Relaxed crystal structures

FePd13 (C2/m), relaxed in r2SCAN:
{"group": "C2/m", "cell": {"a": 10.758, "b": 7.64, "c": 5.298, "beta": 101.91}, "sites": [["Fe", "2a", 0, 0, 0], ["Pd", "2c", 0, 0, 0.5], ["Pd", "4i", 0.2262, 0, 0.877], ["Pd", "4i", 0.3879, 0, 0.5745], ["Pd", "8j", 0.0801, 0.2995, 0.8204], ["Pd", "8j", 0.1757, 0.1766, 0.2993]]}

Pd2GeSi (Pmc21), relaxed in r2SCAN:
{"group": "Pmc2_1", "cell": {"a": 3.518, "b": 6.213, "c": 5.662}, "sites": [["Pd", "2a", 0, 0.9364, 0.003], ["Pd", "2b", 0.5, 0.5551, 0.999], ["Si", "2a", 0, 0.3267, 0.1868], ["Ge", "2b", 0.5, 0.1738, 0.8241]]}

Pd2SiSb (P21/m), relaxed in r2SCAN:
{"group": "P2_1/m", "cell": {"a": 5.639, "b": 3.793, "c": 6.708, "beta": 89.74}, "sites": [["Pd", "2e", 0.0066, 0.25, 0.258], ["Pd", "2e", 0.4922, 0.25, 0.3221], ["Sb", "2e", 0.2787, 0.25, 0.9155], ["Si", "2e", 0.7928, 0.25, 0.5771]]}

Pd2GaGe (P21/m), relaxed in r2SCAN:
{"group": "P2_1/m", "cell": {"a": 5.798, "b": 3.388, "c": 6.466, "beta": 89.8}, "sites": [["Pd", "2e", 0.995, 0.25, 0.1889], ["Pd", "2e", 0.4951, 0.25, 0.3043], ["Ge", "2e", 0.3125, 0.25, 0.9292], ["Ga", "2e", 0.8172, 0.25, 0.5646]]}

Pd3GeSi2 (P21/c), relaxed in r2SCAN:
{"group": "P2_1/c", "cell": {"a": 9.352, "b": 5.635, "c": 7.091, "beta": 102}, "sites": [["Pd", "4e", 0.1571, 0.0075, 0.964], ["Pd", "4e", 0.485, 0.0014, 0.2906], ["Pd", "4e", 0.7991, 0.0019, 0.6112], ["Si", "4e", 0.2775, 0.1822, 0.7075], ["Si", "4e", 0.605, 0.1753, 0.033], ["Ge", "4e", 0.943, 0.1812, 0.3615]]}
